Relaxed crystal structures

Li2Ni3TiO8 (P212121), relaxed in r2SCAN+U:
{"group": "P2_12_12_1", "cell": {"a": 7.95, "b": 8.192, "c": 8.278}, "sites": [["Li", "4a", 0.0072, 0.0078, 0.0044], ["Li", "4a", 0.2434, 0.7541, 0.753], ["Ni", "4a", 0.1271, 0.1198, 0.6245], ["Ni", "4a", 0.122, 0.369, 0.8776], ["Ni", "4a", 0.1269, 0.8724, 0.3729], ["Ti", "4a", 0.1381, 0.6142, 0.1237], ["O", "4a", 0.1067, 0.3831, 0.1307], ["O", "4a", 0.107, 0.6047, 0.8877], ["O", "4a", 0.1114, 0.8729, 0.5978], ["O", "4a", 0.1223, 0.0997, 0.3883], ["O", "4a", 0.1326, 0.3707, 0.6245], ["O", "4a", 0.1392, 0.6427, 0.3627], ["O", "4a", 0.1387, 0.1411, 0.8604], ["O", "4a", 0.1393, 0.8647, 0.1442]]}

Cd2Ni3TeO8 (P4332), relaxed in r2SCAN+U:
{"group": "P4_332", "cell": {"a": 8.777}, "sites": [["Cd", "8c", -0.0083, -0.0083, -0.0083], ["Te", "4b", 0.625, 0.625, 0.625], ["Ni", "12d", 0.125, 0.378, 0.872], ["O", "8c", 0.3951, 0.3951, 0.3951], ["O", "24e", 0.1331, 0.866, 0.1544]]}

Rb2Ni3SbO8 (P-1), relaxed in r2SCAN+U:
{"group": "P-1", "cell": {"a": 5.921, "b": 5.938, "c": 7.275, "alpha": 66.26, "beta": 94.17, "gamma": 120.1}, "sites": [["Sb", "1a", 0, 0, 0], ["Ni", "1d", 0.5, 0, 0], ["Ni", "1c", 0, 0.5, 0], ["Ni", "1e", 0.5, 0.5, 0], ["Rb", "2i", 0.3452, 0.678, 0.5028], ["O", "2i", 0.638, 0.2516, 0.1314], ["O", "2i", 0.1598, 0.2311, 0.1601], ["O", "2i", 0.6373, 0.7674, 0.1617], ["O", "2i", 0.0993, 0.7101, 0.1615]]}

HgNi3O2(TeO3)2 (R-3m), relaxed in r2SCAN+U:
{"group": "R-3m", "cell": {"a": 6.018, "c": 17.872}, "sites": [["Hg", "3b", 0, 0, 0.5], ["Ni", "9e", 0.5, 0, 0], ["Te", "6c", 0, 0, 0.1108], ["O", "6c", 0, 0, 0.3889], ["O", "18h", 0.8362, 0.1638, 0.0655]]}

Ag2BiNi3O8 (P4332), relaxed in r2SCAN+U:
{"group": "P4_332", "cell": {"a": 8.772}, "sites": [["Ag", "8c", -0.0076, -0.0076, -0.0076], ["Bi", "4b", 0.625, 0.625, 0.625], ["Ni", "12d", 0.125, 0.3806, 0.8694], ["O", "8c", 0.3945, 0.3945, 0.3945], ["O", "24e", 0.1517, 0.8598, 0.1327]]}

K2BiNi3O8 (P21/c), relaxed in r2SCAN+U:
{"group": "P2_1/c", "cell": {"a": 5.996, "b": 12.699, "c": 10.384, "beta": 90.17}, "sites": [["Bi", "2a", 0, 0, 0], ["Bi", "2d", 0.5, 0, 0.5], ["Ni", "2b", 0.5, 0, 0], ["Ni", "2c", 0, 0, 0.5], ["Ni", "4e", 0.249, -0.0009, 0.2493], ["Ni", "4e", 0.7498, 0.0034, 0.2503], ["K", "4e", 0.3023, 0.2464, 0.2714], ["K", "4e", 0.7942, 0.2554, 0.0768], ["O", "4e", 0.0304, 0.0876, 0.1718], ["O", "4e", 0.7269, 0.085, 0.9273], ["O", "4e", 0.2451, 0.0819, 0.8993], ["O", "4e", 0.4999, 0.0703, 0.1673], ["O", "4e", 0.5302, 0.0864, 0.6722], ["O", "4e", 0.2265, 0.0849, 0.4288], ["O", "4e", 0.7413, 0.0877, 0.4009], ["O", "4e", 0.0035, 0.068, 0.6675]]}

K2Ni3TeO8 (P21/c), relaxed in r2SCAN+U:
{"group": "P2_1/c", "cell": {"a": 6.49, "b": 5.986, "c": 10.236, "beta": 104.16}, "sites": [["K", "4e", 0.4994, 0.2246, 0.1546], ["Ni", "2a", 0, 0, 0], ["Ni", "4e", 0.0047, 0.2494, 0.251], ["Te", "2c", 0, 0, 0.5], ["O", "4e", 0.1428, 0.5029, 0.7008], ["O", "4e", 0.1563, 0.7368, 0.9364], ["O", "4e", 0.1624, 0.2339, 0.4381], ["O", "4e", 0.1828, 0.501, 0.179]]}

Hg2Ni3TeO8 (P4332), relaxed in r2SCAN+U:
{"group": "P4_332", "cell": {"a": 8.85}, "sites": [["Hg", "8c", -0.0166, -0.0166, -0.0166], ["Te", "4b", 0.625, 0.625, 0.625], ["Ni", "12d", 0.125, 0.3727, 0.8773], ["O", "8c", 0.4017, 0.4017, 0.4017], ["O", "24e", 0.1341, 0.8659, 0.1558]]}

Hg2Ni3WO8 (P4332), relaxed in r2SCAN+U:
{"group": "P4_332", "cell": {"a": 8.825}, "sites": [["Hg", "8c", -0.0183, -0.0183, -0.0183], ["W", "4b", 0.625, 0.625, 0.625], ["Ni", "12d", 0.125, 0.3707, 0.8793], ["O", "8c", 0.4041, 0.4041, 0.4041], ["O", "24e", 0.1323, 0.8687, 0.1568]]}

Hg2Ni3SbO8 (P43212), relaxed in r2SCAN+U:
{"group": "P4_32_12", "cell": {"a": 8.688, "c": 9.015}, "sites": [["Hg", "8b", 0.0147, 0.2702, 0.3801], ["Ni", "4a", 0.6219, 0.6219, 0], ["Ni", "8b", 0.1289, 0.37, 0.7503], ["Sb", "4a", 0.1192, 0.1192, 0], ["O", "8b", 0.1023, 0.1301, 0.7765], ["O", "8b", 0.106, 0.6607, 0.2743], ["O", "8b", 0.1081, 0.8662, 0.4869], ["O", "8b", 0.1095, 0.3485, 0.9849]]}

Hg2Ni3TeO8 (R-3m), relaxed in r2SCAN+U:
{"group": "R-3m", "cell": {"a": 6.222, "c": 15.657}, "sites": [["Te", "3a", 0, 0, 0], ["Ni", "9d", 0.5, 0, 0.5], ["Hg", "6c", 0, 0, 0.3551], ["O", "6c", 0, 0, 0.2208], ["O", "18h", 0.1406, 0.8594, 0.079]]}

Hg2Ni3TeO8 (C2/m), relaxed in r2SCAN+U:
{"group": "C2/m", "cell": {"a": 10.532, "b": 6.124, "c": 6.202, "beta": 102.05}, "sites": [["Te", "2a", 0, 0, 0], ["Ni", "2b", 0, 0.5, 0], ["Ni", "4e", 0.25, 0.25, 0], ["Hg", "4i", 0.762, 0, 0.4836], ["O", "4i", 0.6896, 0, 0.1644], ["O", "4i", 0.1834, 0, 0.1842], ["O", "8j", 0.9402, 0.2284, 0.1657]]}

Hg2Ni3TeO8 (P2/c), relaxed in r2SCAN+U:
{"group": "P2/c", "cell": {"a": 7.471, "b": 6.097, "c": 10.569, "beta": 127.24}, "sites": [["Te", "2e", 0, 0.2688, 0.25], ["Ni", "2e", 0, 0.7417, 0.25], ["Ni", "2a", 0, 0, 0], ["Ni", "2c", 0, 0.5, 0], ["Hg", "2f", 0.5, 0.7241, 0.25], ["Hg", "2d", 0.5, 0, 0], ["O", "4g", 0.1735, 0.7465, 0.1563], ["O", "4g", 0.1729, 0.7602, 0.6731], ["O", "4g", 0.1725, 0.9917, 0.9021], ["O", "4g", 0.1808, 0.5145, 0.9074]]}
